Relaxed surfaces of CdSnLi2Se4 (I-42m)

Miller indices refer to the conventional cell with roughly a = 6.0 Å, c = 11.5 Å. A slab's termination, or an adsorbate's site, needn't be the most stable one. Unless it was free, the lattice is the bulk crystal's, which may come from another functional.

A (001) slab (3 Cd, 6 Li, 12 Se and 3 Sn atoms), relaxed in r2SCAN+rVV10:
24
Lattice="5.8961 0 0 0 5.8961 0 0 0 32.0785" pbc="T T F"
Li 0 2.948 7.893
Se 4.21 1.394 8.563
Se 1.686 4.502 8.563
Cd 0 0 10.12
Sn 2.948 2.948 10.137
Se 1.505 1.541 11.685
Se 4.391 4.356 11.685
Li 2.948 0 13.065
Li 0 2.948 13.11
Se 4.47 1.417 14.489
Se 1.426 4.479 14.489
Sn 0 0 16.039
Cd 2.948 2.948 16.039
Se 1.426 1.417 17.59
Se 4.47 4.479 17.59
Li 2.948 0 19.013
Li 0 2.948 18.969
Se 4.391 1.541 20.393
Se 1.505 4.356 20.393
Sn 2.948 2.948 21.942
Cd 0 0 21.959
Se 1.686 1.394 23.515
Se 4.21 4.502 23.515
Li 0 2.948 24.185

A (001) slab (3 Cd, 6 Li, 12 Se and 3 Sn atoms), relaxed in r2SCAN+rVV10 with the first 12 atoms held:
24
Lattice="5.8961 0 0 0 5.8961 0 0 0 30.6793" pbc="T T F"
Se 1.422 1.422 11.69
Se 4.475 4.475 11.69
Li 2.948 0 13.09
Li 0 2.948 13.09
Se 4.37 1.527 14.489
Se 1.527 4.37 14.489
Cd 0 0 16.039
Sn 2.948 2.948 16.039
Se 1.527 1.527 17.59
Se 4.37 4.37 17.59
Li 2.948 0 18.989
Li 0 2.948 18.989
Li 2.948 0 7.422
Li 0 2.948 7.422
Se 4.349 1.547 8.425
Se 1.547 4.349 8.425
Sn 0 0 10.066
Cd 2.948 2.948 10.251
Se 4.477 1.42 20.337
Se 1.42 4.477 20.337
Sn 0 0 21.924
Cd 2.948 2.948 21.929
Se 1.421 1.421 23.468
Se 4.475 4.475 23.468

A (103) slab (4 Cd, 8 Li, 16 Se and 4 Sn atoms), relaxed in r2SCAN+rVV10 with the first 12 atoms held:
32
Lattice="5.8961 0 0 -2.9481 10.6313 0 0 0 27.1506" pbc="T T F"
Cd 2.948 0.821 11.28
Se 1.422 2.952 11.723
Li 2.948 4.911 12.098
Se 1.527 6.957 12.415
Sn 2.948 9 12.916
Se 4.475 0.412 13.417
Li 0 2.458 13.734
Se 4.37 4.417 14.109
Cd 0 6.548 14.552
Se -1.527 8.678 14.994
Li 2.948 0.006 15.37
Se 1.527 2.052 15.687
Li 2.976 2.097 7.547
Se 1.215 3.738 7.5
Se 1.197 7.99 8.119
Cd 2.474 5.898 8.515
Li 2.767 9.534 9.022
Se 4.526 1.162 9.147
Sn -0.025 3.276 9.655
Se -1.419 5.34 10.153
Li 0.13 7.431 10.277
Se -1.482 9.306 10.862
Sn 2.981 4.072 16.212
Se 1.538 6.12 16.668
Li 3 8.09 17.085
Se 1.506 10.167 17.346
Cd -0.031 1.819 17.857
Se 4.216 3.777 18.389
Li -0.174 5.777 18.406
Sn -0.439 9.972 18.907
Se -1.459 7.777 19.185
Se 1.491 1.274 19.973

A (112) slab (8 Cd, 16 Li, 32 Se and 8 Sn atoms), relaxed in r2SCAN+rVV10 with the first 24 atoms held:
64
Lattice="8.3384 0 0 0 14.448 0 0 0 28.0258" pbc="T T F"
Li 2.085 1.2 11.49
Li 6.254 1.2 11.49
Cd 0 4.812 11.49
Sn 4.169 4.812 11.49
Li 2.085 8.424 11.49
Li 6.254 8.424 11.49
Cd 0 12.036 11.49
Sn 4.169 12.036 11.49
Se 2.01 1.261 14
Se 6.328 1.261 14
Se 4.169 4.706 14.026
Se 2.01 8.485 14
Se 6.328 8.485 14
Se 4.169 11.93 14.026
Se 0 4.792 14.148
Se 0 12.016 14.148
Li 2.085 3.606 14.894
Li 6.254 3.606 14.894
Sn 0 7.219 14.894
Cd 4.169 7.219 14.894
Li 2.085 10.831 14.894
Li 6.254 10.831 14.894
Sn 0 14.443 14.894
Cd 4.169 14.443 14.894
Se 6.818 3.646 6.797
Se 2.183 10.759 7.029
Se 6.572 10.764 7.009
Se 0.252 0.179 7.213
Se 0.215 7.197 7.164
Sn 0.807 2.584 7.795
Li 6.653 5.871 7.891
Li 1.925 13.062 8.012
Li 6.856 13.082 8.025
Li 1.703 5.491 8.122
Sn 0.205 9.513 8.079
Cd 4.391 10.2 8.231
Cd 6.048 2.843 8.999
Se 8.302 2.369 10.517
Se 6.158 6.039 10.466
Se 2.178 6.062 10.528
Se 2.176 13.292 10.536
Se 6.17 13.296 10.511
Se 0.024 9.53 10.642
Se 4.14 2.404 10.669
Se 4.186 9.598 10.771
Se 2.262 3.824 17.34
Se 6.119 10.965 17.41
Se 8.328 14.323 17.403
Se 4.12 0.057 17.533
Se 0.025 7.218 17.462
Se 4.187 7.286 17.496
Se 2.269 11.132 17.474
Se 6.383 3.648 17.669
Cd 0.072 9.84 17.705
Li 6.19 13.319 18.134
Li 6.214 6.118 18.209
Sn 4.208 2.473 18.325
Li 2.177 6.153 18.261
Cd 0.327 2.344 18.385
Sn 4.152 9.659 18.547
Li 2.09 13.585 18.681
Se 1.525 1.165 20.455
Se 3.548 2.327 20.784
Se 4.142 9.444 20.912
